Relaxed surfaces of CsPt2Ge2 (Fmmm)

Miller indices refer to the conventional cell with roughly a = 5.6 Å, b = 6.9 Å, c = 13.7 Å. A slab's termination, or an adsorbate's site, needn't be the most stable one. Unless it was free, the lattice is the bulk crystal's, which may come from another functional.

A (001) slab with OH added as an adsorbate (2 Cs, 4 Ge, 1 H, 1 O and 4 Pt atoms), relaxed in RPBE with the first 7 atoms held:
12
Lattice="5.6801 0 0 0 6.7972 0 0 0 23.8685" pbc="T T F"
Cs 0 0 7.366
Ge 0 3.399 9.412
Ge 2.84 0 9.479
Pt 1.415 1.699 10.684
Pt 4.265 1.699 10.684
Pt 1.415 5.098 10.684
Pt 4.265 5.098 10.684
Ge 2.84 3.408 11.771
Ge 0 6.77 11.955
O 2.841 3.709 13.745
H 2.841 4.685 13.76
Cs 0 2.832 14.255

A (001) slab with OH added as an adsorbate (2 Cs, 4 Ge, 1 H, 1 O and 4 Pt atoms), relaxed in RPBE with the first 7 atoms held:
12
Lattice="5.6801 0 0 0 6.7972 0 0 0 23.8685" pbc="T T F"
Cs 0 0 7.366
Ge 0 3.399 9.412
Ge 2.84 0 9.479
Pt 1.415 1.699 10.684
Pt 4.265 1.699 10.684
Pt 1.415 5.098 10.684
Pt 4.265 5.098 10.684
Ge 0.002 0.001 11.811
Ge 2.847 3.397 11.902
O 5.423 6.792 13.75
H 4.45 0.023 13.818
Cs 0.042 3.447 14.116

A (001) slab (2 Cs, 4 Ge and 4 Pt atoms), relaxed in RPBE with the first 7 atoms held:
10
Lattice="5.6801 0 0 0 6.7972 0 0 0 23.8685" pbc="T T F"
Cs 0 0 7.366
Ge 0 3.399 9.412
Ge 2.84 0 9.479
Pt 1.415 1.699 10.684
Pt 4.265 1.699 10.684
Pt 1.415 5.098 10.684
Pt 4.265 5.098 10.684
Ge 2.84 3.396 11.892
Ge 0 6.794 11.955
Cs 0 3.366 14.007
